Relaxed point defects in Ca3MgO4 (Cmmm)

Each is one defect in a periodic cell, named by the atoms that it adds and removes. Nearby atoms may have rearranged, and its site needn't be the most stable one. Unless it was free, the lattice is the bulk crystal's, which may come from another functional.

Ga in place of one Mg atom (Ca27GaMg8O36, charge -1), loosely relaxed in r2SCAN:
72
Lattice="0 9.3293 -3.3015 0 0 -9.9046 -9.9036 4.6647 0" pbc="T T T"
Ca -1.649 6.986 -11.561
O -8.382 9.316 -11.562
O -4.818 9.316 -11.557
O -1.761 9.317 -11.565
Ca -8.246 11.661 -11.564
O -3.303 2.261 -9.913
Ga -6.603 4.664 -9.902
Ca -3.322 4.65 -9.91
O -0.011 6.891 -9.903
O -9.898 7.048 -9.906
O -3.305 7.042 -9.91
O -6.603 7.189 -9.911
Mg -9.902 9.329 -9.918
Mg -3.322 9.328 -9.918
Ca -0.057 9.317 -9.871
Ca -6.603 9.406 -9.916
O -6.599 11.779 -9.908
Ca -4.952 2.332 -8.267
Ca -1.65 2.321 -8.261
O -1.537 4.646 -8.272
Ca -8.248 6.99 -8.256
Ca -4.957 6.988 -8.259
Ca -1.662 6.969 -8.259
O -1.801 9.31 -8.264
Ca -8.261 11.663 -8.257
O -8.354 9.333 -8.242
O -4.853 9.334 -8.244
O -8.312 4.661 -8.067
O -4.885 4.661 -8.059
O -3.293 2.227 -6.603
O -0.01 2.413 -6.602
Mg -6.599 4.652 -6.569
Ca -3.235 4.654 -6.566
O -6.598 6.919 -6.602
O -0.006 6.894 -6.616
O -3.288 7.079 -6.599
Mg -9.878 9.321 -6.603
Ca -6.6 9.322 -6.607
Mg -3.321 9.32 -6.604
Ca -0.059 9.318 -6.647
O -6.601 11.725 -6.611
Ca -4.941 2.335 -4.952
Ca -1.652 2.32 -4.956
O -8.165 4.653 -4.956
O -5.034 4.654 -4.957
O -1.491 4.66 -4.953
Ca -8.258 6.97 -4.963
Ca -4.936 6.972 -4.96
Ca -1.632 7.001 -4.957
O -8.349 9.302 -4.969
O -4.844 9.302 -4.973
Ca -8.239 11.652 -4.953
Ca -4.959 11.651 -4.953
O -1.761 9.325 -4.943
O -3.289 2.229 -3.308
O -0.004 2.415 -3.315
Mg -6.593 4.661 -3.345
Ca -3.235 4.655 -3.347
O -6.599 6.857 -3.309
O -3.286 7.082 -3.314
Ca -6.593 9.225 -3.298
Mg -9.879 9.309 -3.301
Mg -3.296 9.308 -3.298
O -6.601 11.428 -3.302
O -9.892 11.591 -3.304
O -4.879 4.647 -1.854
O -8.322 4.646 -1.844
Ca -1.646 2.321 -1.654
Ca -8.251 6.97 -1.65
Ca -4.951 6.971 -1.651
O -1.535 4.655 -1.648
Ca -9.883 4.658 -0.003

Ga in place of one Mg atom (Ca27GaMg8O36, atomic moments summing to 0.9 μB), loosely relaxed in r2SCAN:
72
Lattice="0 9.3293 -3.3015 0 0 -9.9046 -9.9036 4.6647 0" pbc="T T T"
Ca -1.643 6.991 -11.562
O -8.357 9.317 -11.552
O -4.842 9.318 -11.552
O -1.748 9.324 -11.564
Ca -8.243 11.656 -11.567
Ca -4.957 11.661 -11.571
O -3.301 2.256 -9.913
Ca -3.303 4.656 -9.91
Ga -6.616 4.756 -9.91
O -6.603 6.939 -9.914
O 0.001 6.911 -9.911
O -9.896 7.06 -9.911
O -3.302 7.056 -9.913
Mg -9.899 9.326 -9.913
Ca -6.598 9.346 -9.914
Mg -3.307 9.324 -9.917
Ca -0.019 9.316 -9.895
O -6.598 11.736 -9.91
Ca -1.652 2.328 -8.263
O -1.543 4.659 -8.265
Ca -1.648 6.989 -8.261
O -8.341 9.327 -8.262
O -4.857 9.327 -8.263
O -1.76 9.325 -8.261
Ca -8.252 11.659 -8.261
O -8.199 4.677 -8.191
O -4.986 4.676 -8.166
Ca -8.264 7.008 -8.244
Ca -4.935 7.004 -8.247
O -3.297 2.243 -6.611
O -0.004 2.401 -6.608
Mg -6.594 4.663 -6.583
Ca -3.269 4.653 -6.591
O -6.598 6.922 -6.61
O -3.29 7.069 -6.604
Mg -9.892 9.324 -6.604
Ca -6.597 9.328 -6.605
Mg -3.302 9.324 -6.601
Ca -0.018 9.315 -6.626
O -9.899 11.573 -6.612
O -6.599 11.734 -6.613
Ca -4.944 2.328 -4.958
Ca -1.652 2.327 -4.958
O -8.154 4.657 -4.961
O -5.042 4.657 -4.963
O -1.528 4.663 -4.958
Ca -8.252 6.985 -4.964
Ca -4.943 6.987 -4.961
Ca -1.636 6.998 -4.959
O -8.356 9.313 -4.969
O -4.838 9.315 -4.969
O -1.745 9.328 -4.953
Ca -8.24 11.651 -4.954
Ca -4.959 11.656 -4.952
O -3.297 2.24 -3.307
O -0.001 2.4 -3.313
Mg -6.587 4.661 -3.344
Ca -3.269 4.653 -3.328
O -6.6 6.88 -3.308
O -3.289 7.072 -3.315
Mg -9.894 9.323 -3.311
Ca -6.597 9.263 -3.312
Mg -3.297 9.322 -3.311
Ca -0.003 9.324 -3.306
O -6.603 11.526 -3.306
O -9.895 11.584 -3.307
Ca -1.651 2.33 -1.658
O -8.201 4.671 -1.718
O -4.983 4.671 -1.747
O -1.546 4.66 -1.654
Ca -8.266 7 -1.672
Ca -4.933 6.997 -1.673

Ga in place of one Mg atom (Ca54GaMg17O72, charge +1), relaxed in r2SCAN:
144
Lattice="9.9036 -4.6647 6.6031 9.9036 4.6647 -6.6031 -6.6024 9.3293 6.6031" pbc="T T T"
O 8.166 4.662 -4.95
O 6.599 2.394 -3.296
O 13.205 2.413 -3.311
Mg 6.603 4.669 -3.304
Ca 9.89 4.665 -3.296
O 6.602 6.917 -3.3
Ca 4.959 2.336 -1.657
Ca 14.854 2.331 -1.65
O 8.155 4.666 -1.659
O 11.651 4.666 -1.675
Ca 4.952 6.997 -1.654
Ca 8.254 6.998 -1.651
Ca 8.257 2.334 -1.65
Ca 11.556 2.331 -1.65
O 5.04 4.657 -1.64
O 4.866 9.336 -1.642
Ca 6.62 -0.001 0
Mg 9.91 0.001 0
Ca 13.205 0 0
Mg 16.5 -0.001 0
Ca 19.789 0 0
O 3.301 2.108 0
O 9.904 2.255 -0.001
O 16.506 2.255 -0.001
O 6.598 2.402 -0.001
O 13.205 2.414 -0.002
Ca 3.302 4.685 0
Mg 6.604 4.666 0.001
Ca 9.904 4.666 0.001
Mg 13.205 4.664 0.005
O 6.602 6.931 -0.001
O 3.302 7.062 0.001
O 9.904 7.076 -0.002
Mg 3.3 9.327 -0.002
Ca 6.602 9.308 -0.001
O 3.306 11.591 0
O 1.825 0 1.565
O 4.776 0 1.564
Ca 8.257 2.334 1.65
Ca 14.855 2.332 1.649
O 1.564 4.657 1.644
O 5.038 4.657 1.64
O 8.148 4.665 1.648
O 11.653 4.667 1.65
O 14.758 4.665 1.649
Ca 11.554 6.996 1.649
O 4.863 9.336 1.638
O 8.34 9.338 1.639
Ca 1.648 11.659 1.649
O 8.34 -0.002 1.652
O 11.451 -0.001 1.653
O 14.96 -0.002 1.655
Ca 1.644 2.337 1.656
Ca 4.959 2.337 1.656
Ca 11.555 2.333 1.65
Ca 1.651 6.996 1.65
Ca 4.952 6.996 1.653
Ca 8.255 6.996 1.651
O 1.748 9.328 1.658
Ca 4.945 11.657 1.656
O 9.909 -2.27 3.307
Mg 3.301 0.003 3.32
Ca 6.617 0 3.307
Mg 9.905 0.005 3.3
Ca 13.205 0.003 3.296
O 3.301 2.248 3.294
O 9.905 2.252 3.303
O 0.004 2.397 3.297
O 6.598 2.394 3.295
O 13.206 2.411 3.303
Mg 0 4.664 3.301
Ca 3.303 4.668 3.306
Mg 6.606 4.669 3.305
Ca 9.904 4.664 3.301
Mg 13.202 4.66 3.297
Ca 16.505 4.661 3.296
O -0.003 6.932 3.305
O 6.602 6.917 3.3
O 13.21 6.935 3.306
O 3.302 7.076 3.299
O 9.903 7.076 3.299
Ca 0.014 9.329 3.295
Mg 3.302 9.325 3.303
Ca 6.603 9.325 3.306
Mg 9.904 9.323 3.303
O 3.306 11.599 3.296
Ca 11.547 -2.328 4.946
O 4.856 -0.001 4.928
O 8.351 -0.001 4.944
O 1.546 4.664 4.948
Ca -1.643 6.992 4.946
Ca 14.849 6.991 4.945
O 1.737 9.331 4.95
O 4.848 9.33 4.948
O 8.357 9.329 4.949
O 11.469 9.33 4.95
Ca 8.25 -2.331 4.952
O 11.468 -0.009 4.963
Ca 1.653 2.334 4.955
Ca 4.952 2.332 4.953
Ca 8.254 2.332 4.952
Ca 11.553 2.332 4.951
O -1.564 4.672 4.958
O 5.05 4.663 4.953
O 8.155 4.661 4.953
O 11.66 4.663 4.955
Ca 1.656 6.995 4.953
Ca 4.953 6.997 4.952
Ca 8.253 6.996 4.952
Ca 11.551 6.994 4.952
O -1.825 9.328 5.035
O 9.908 -2.261 6.603
Ca 6.603 0.001 6.602
Mg 9.903 0.003 6.603
O 3.302 2.252 6.602
O 9.904 2.252 6.603
O 6.603 2.412 6.602
Mg 0.001 4.661 6.602
Ca 3.302 4.663 6.603
Mg 6.604 4.664 6.597
Ca 9.905 4.662 6.601
O -0.004 6.925 6.603
O 6.603 6.915 6.604
O 3.302 7.074 6.602
O 9.904 7.073 6.604
O -3.301 7.222 6.602
Ga -3.304 9.328 6.6
Ca 8.253 2.33 8.25
Ca 8.249 -2.331 8.252
O 8.359 0 8.256
Ca 4.953 2.331 8.251
O 1.555 4.665 8.261
O 5.05 4.664 8.278
O 8.158 4.663 8.277
Ca -1.643 6.992 8.26
Ca 1.655 6.995 8.253
Ca 4.954 6.998 8.251
Ca 8.252 6.997 8.252
O 6.604 2.416 9.911
Ca 3.289 4.664 9.898
Mg 6.606 4.663 9.88
O -0.003 6.933 9.899
O 6.603 6.914 9.912
O 5.128 4.664 11.643

Ga in place of one Mg atom (Ca27GaMg8O36, charge +1), relaxed in HSE06:
72
Lattice="0 9.3293 -3.3015 0 0 -9.9046 -9.9036 4.6647 0" pbc="T T T"
Ca -1.646 6.994 -11.559
O -8.322 9.329 -11.558
O -4.878 9.328 -11.56
O -1.738 9.326 -11.556
Ca -8.256 11.657 -11.554
Ca -4.943 11.656 -11.557
O -3.304 2.259 -9.908
Ga -6.604 4.662 -9.91
Ca -3.283 4.663 -9.911
O -6.602 6.77 -9.91
O -9.896 7.071 -9.907
O -3.302 7.07 -9.91
Mg -9.9 9.326 -9.904
Ca -6.599 9.346 -9.903
Mg -3.299 9.323 -9.906
Ca -0.011 9.329 -9.901
O -9.894 11.599 -9.912
O -6.598 11.73 -9.913
Ca -1.649 2.328 -8.259
O -8.075 4.663 -8.345
O -5.128 4.662 -8.344
O -1.559 4.664 -8.255
Ca -8.256 6.998 -8.252
Ca -4.944 6.999 -8.255
Ca -1.644 6.995 -8.259
O -8.343 9.32 -8.267
O -4.857 9.321 -8.267
O -1.734 9.328 -8.257
Ca -8.249 11.659 -8.256
Ca -4.947 11.657 -8.257
O -3.305 2.27 -6.613
Mg -6.603 4.668 -6.6
Ca -3.284 4.663 -6.598
Mg 0 4.665 -6.609
O -6.599 6.911 -6.611
O -9.896 7.06 -6.612
O -3.304 7.059 -6.612
Ca -6.6 9.329 -6.61
Mg -3.294 9.329 -6.607
Ca -0.012 9.329 -6.614
O -9.897 11.598 -6.602
O -6.597 11.744 -6.602
Ca -1.649 2.33 -4.958
O -8.153 4.662 -4.956
O -5.049 4.662 -4.956
O -1.56 4.66 -4.957
Ca -8.252 6.995 -4.957
Ca -4.948 6.995 -4.956
Ca -1.65 6.994 -4.955
O -1.737 9.323 -4.958
Ca -8.256 11.656 -4.965
Ca -4.943 11.656 -4.961
O -8.34 9.334 -4.949
O -4.859 9.333 -4.949
O -3.302 2.269 -3.301
Mg -6.597 4.662 -3.322
Ca -3.285 4.666 -3.314
O -6.601 6.924 -3.299
O -9.899 7.055 -3.303
O -3.304 7.061 -3.3
Mg -9.897 9.338 -3.308
Ca -6.6 9.31 -3.311
Mg -3.302 9.332 -3.31
Ca -0.016 9.33 -3.306
O -9.894 11.583 -3.305
O -6.6 11.891 -3.308
Ca -1.645 2.328 -1.652
O -1.557 4.661 -1.659
Ca -8.263 6.999 -1.66
Ca -4.942 6.999 -1.658
O -8.073 4.665 -1.563
O -5.126 4.664 -1.571

Ga in place of one Mg atom (Ca27GaMg8O36, atomic moments summing to 0.9 μB), loosely relaxed in HSE06:
72
Lattice="0 9.3293 -3.3015 0 0 -9.9046 -9.9036 4.6647 0" pbc="T T T"
Ca -1.645 6.986 -11.561
O -1.742 9.32 -11.564
Ca -8.241 11.653 -11.571
Ca -4.961 11.658 -11.574
O -8.354 9.312 -11.549
O -4.847 9.313 -11.55
O -3.3 2.262 -9.912
Ca -3.303 4.661 -9.911
Ga -6.623 4.778 -9.91
O -6.604 6.921 -9.913
O -9.894 7.06 -9.912
O -3.303 7.057 -9.912
Mg -9.901 9.332 -9.914
Ca -6.598 9.348 -9.914
Mg -3.307 9.33 -9.919
Ca -0.018 9.32 -9.897
O -9.902 11.583 -9.912
O -6.6 11.735 -9.911
Ca -1.65 2.324 -8.264
O -1.548 4.657 -8.265
Ca -1.649 6.986 -8.262
O -8.335 9.323 -8.262
O -4.864 9.321 -8.265
O -1.754 9.322 -8.26
Ca -8.252 11.654 -8.262
Ca -4.946 11.653 -8.26
O -8.2 4.676 -8.2
O -4.979 4.675 -8.168
Ca -8.267 7.008 -8.242
Ca -4.931 7.001 -8.244
O -3.296 2.248 -6.611
O -0.002 2.401 -6.608
Mg -6.589 4.665 -6.582
Ca -3.27 4.656 -6.592
O -6.598 6.931 -6.609
O -3.289 7.07 -6.603
Mg -9.892 9.329 -6.601
Ca -6.597 9.333 -6.605
Mg -3.303 9.329 -6.598
Ca -0.014 9.32 -6.624
O -9.899 11.581 -6.611
O -6.602 11.734 -6.612
Ca -1.649 2.323 -4.959
O -8.156 4.654 -4.963
O -5.038 4.655 -4.962
O -1.533 4.659 -4.958
Ca -8.253 6.982 -4.963
Ca -4.943 6.984 -4.961
Ca -1.637 6.993 -4.959
O -8.354 9.31 -4.969
O -4.843 9.311 -4.968
O -1.739 9.325 -4.954
Ca -8.239 11.65 -4.95
Ca -4.963 11.655 -4.949
O -3.296 2.245 -3.307
O 0 2.401 -3.312
Mg -6.586 4.664 -3.344
Ca -3.27 4.656 -3.326
O -6.6 6.886 -3.308
O -3.289 7.074 -3.316
Mg -9.896 9.325 -3.313
Ca -6.598 9.265 -3.311
Mg -3.296 9.324 -3.312
Ca -0.006 9.329 -3.306
O -6.604 11.512 -3.307
O -9.898 11.592 -3.306
Ca -1.651 2.326 -1.656
O -8.202 4.672 -1.711
O -4.977 4.67 -1.746
O -1.549 4.656 -1.655
Ca -8.269 6.999 -1.674
Ca -4.929 6.993 -1.675

Ga in place of one Mg atom (Ca27GaMg8O36, charge -1), relaxed in HSE06:
72
Lattice="0 9.3293 -3.3015 0 0 -9.9046 -9.9036 4.6647 0" pbc="T T T"
Ca -1.647 6.985 -11.56
O -8.386 9.317 -11.56
O -4.814 9.318 -11.556
O -1.759 9.317 -11.566
Ca -8.248 11.659 -11.566
O -3.298 2.262 -9.91
O 0.001 2.382 -9.907
Ga -6.603 4.661 -9.903
Ca -3.313 4.65 -9.91
Mg -0.001 4.665 -9.916
O -0.01 6.892 -9.902
O -3.303 7.041 -9.909
O -6.603 7.173 -9.911
Mg -3.318 9.33 -9.916
Ca -0.041 9.317 -9.882
Ca -6.604 9.384 -9.914
O -6.6 11.768 -9.908
Ca -4.951 2.331 -8.266
Ca -1.648 2.321 -8.256
O -1.54 4.647 -8.272
Ca -8.249 6.989 -8.258
Ca -4.958 6.987 -8.26
Ca -1.659 6.971 -8.257
O -1.788 9.312 -8.264
Ca -8.26 11.662 -8.253
O -8.356 9.333 -8.239
O -4.849 9.333 -8.244
O -8.31 4.66 -8.088
O -4.89 4.66 -8.08
O -3.29 2.228 -6.6
O -0.01 2.414 -6.601
Mg -6.6 4.647 -6.581
Ca -3.253 4.655 -6.578
O -6.6 6.919 -6.604
O -0.007 6.893 -6.614
O -3.287 7.079 -6.601
Mg -9.882 9.321 -6.604
Ca -6.6 9.32 -6.607
Mg -3.317 9.319 -6.606
Ca -0.043 9.317 -6.637
O -6.6 11.72 -6.61
Ca -4.943 2.334 -4.951
Ca -1.648 2.32 -4.956
O -8.156 4.652 -4.956
O -5.043 4.652 -4.958
O -1.504 4.66 -4.954
Ca -8.256 6.97 -4.963
Ca -4.938 6.972 -4.962
Ca -1.636 7.001 -4.958
O -8.353 9.302 -4.972
O -4.842 9.302 -4.976
Ca -4.955 11.65 -4.954
Ca -8.239 11.652 -4.953
O -1.758 9.325 -4.944
O -3.287 2.227 -3.311
O -0.005 2.415 -3.315
Mg -6.594 4.661 -3.334
Ca -3.25 4.655 -3.337
O -6.599 6.865 -3.306
O -3.285 7.082 -3.313
Ca -6.595 9.25 -3.301
Mg -9.881 9.309 -3.302
Mg -3.296 9.307 -3.299
O -6.599 11.453 -3.301
O -9.896 11.593 -3.306
O -8.318 4.65 -1.826
O -4.883 4.649 -1.835
Ca -1.648 2.321 -1.658
O -1.537 4.654 -1.648
Ca -8.253 6.975 -1.649
Ca -4.95 6.975 -1.649
Ca -9.891 4.658 -0.004
